Relaxed surfaces of U2Co3Si (P63/mmc)

Miller indices refer to the conventional cell with roughly a = 5.1 Å, c = 7.5 Å. A slab's termination, or an adsorbate's site, needn't be the most stable one. Unless it was free, the lattice is the bulk crystal's, which may come from another functional.

A (10-10) slab (12 Co, 4 Si and 8 U atoms, net moment 8.2 μB), relaxed in RPBE:
24
Lattice="5.1538 0 0 0 7.5723 0 0 0 22.8646" pbc="T T F"
U 0 4.301 7.679
U 0 7.057 7.679
Co 2.577 5.679 7.775
Co 1.231 1.893 8.577
Co 3.922 1.893 8.577
Si 2.577 0.013 9.136
Si 2.577 3.773 9.136
Co 1.287 5.679 9.944
Co 3.867 5.679 9.944
U 0 0.492 10.68
Co 2.577 1.893 10.731
U 0 3.295 10.68
Co 0 5.679 12.133
U 2.577 4.278 12.185
U 2.577 7.081 12.185
Co 1.29 1.893 12.92
Co 3.864 1.893 12.92
Si 0 3.799 13.728
Si 0 7.559 13.728
Co 1.345 5.679 14.288
Co 3.808 5.679 14.288
Co 0 1.893 15.09
U 2.577 0.515 15.185
U 2.577 3.271 15.185

A (10-10) slab with H added as an adsorbate (12 Co, 1 H, 4 Si and 8 U atoms, net moment 8.6 μB), relaxed in RPBE with the first 12 atoms held:
25
Lattice="5.1538 0 0 0 7.5723 0 0 0 22.8646" pbc="T T F"
U 0 4.301 6.429
U 0 7.057 6.429
Co 2.577 5.679 6.525
Co 1.231 1.893 7.327
Co 3.922 1.893 7.327
Si 2.577 0.013 7.886
Si 2.577 3.773 7.886
Co 1.287 5.679 8.694
Co 3.867 5.679 8.694
U 0 0.492 9.43
U 0 3.295 9.43
Co 2.577 1.893 9.481
U 2.592 4.277 10.925
Co 0.022 5.679 10.884
U 2.592 7.081 10.925
Co 1.3 1.893 11.711
Co 3.866 1.893 11.667
Si 0.016 3.797 12.471
Si 0.016 7.562 12.471
Co 1.375 5.679 13.049
Co 3.848 5.679 13.034
U 2.605 0.484 13.95
Co 5.007 1.893 13.866
U 2.605 3.302 13.95
H 0.91 1.893 15.104

A (10-10) slab with H added as an adsorbate (12 Co, 1 H, 4 Si and 8 U atoms, net moment 8.6 μB), relaxed in RPBE with the first 12 atoms held:
25
Lattice="5.1538 0 0 0 7.5723 0 0 0 22.8646" pbc="T T F"
U 0 4.301 6.429
U 0 7.057 6.429
Co 2.577 5.679 6.525
Co 1.231 1.893 7.327
Co 3.922 1.893 7.327
Si 2.577 0.013 7.886
Si 2.577 3.773 7.886
Co 1.287 5.679 8.694
Co 3.867 5.679 8.694
U 0 0.492 9.43
U 0 3.295 9.43
Co 2.577 1.893 9.481
U 2.577 4.274 10.925
Co 0 5.679 10.885
U 2.577 7.085 10.925
Co 1.295 1.893 11.689
Co 3.859 1.893 11.689
Si 0 3.799 12.475
Si 0 7.56 12.476
Co 1.343 5.679 13.041
Co 3.811 5.679 13.041
Co 0 1.892 13.866
U 2.577 0.484 13.958
U 2.577 3.305 13.955
H 0 1.869 15.421

A (10-10) slab with H added as an adsorbate (12 Co, 1 H, 4 Si and 8 U atoms, net moment 8.3 μB), relaxed in RPBE with the first 12 atoms held:
25
Lattice="5.1538 0 0 0 7.5723 0 0 0 22.8646" pbc="T T F"
U 0 4.301 6.429
U 0 7.057 6.429
Co 2.577 5.679 6.525
Co 1.231 1.893 7.327
Co 3.922 1.893 7.327
Si 2.577 0.013 7.886
Si 2.577 3.773 7.886
Co 1.287 5.679 8.694
Co 3.867 5.679 8.694
U 0 0.492 9.43
U 0 3.295 9.43
Co 2.577 1.893 9.481
U 2.577 4.278 10.915
Co 0 5.679 10.909
U 2.577 7.08 10.915
Co 1.287 1.893 11.668
Co 3.867 1.893 11.668
Si 0 3.802 12.484
Si 0 7.557 12.484
Co 1.342 5.679 13.054
Co 3.812 5.679 13.054
Co 0 1.893 13.836
U 2.577 0.579 13.93
U 2.577 3.208 13.93
H 2.577 5.679 14.243
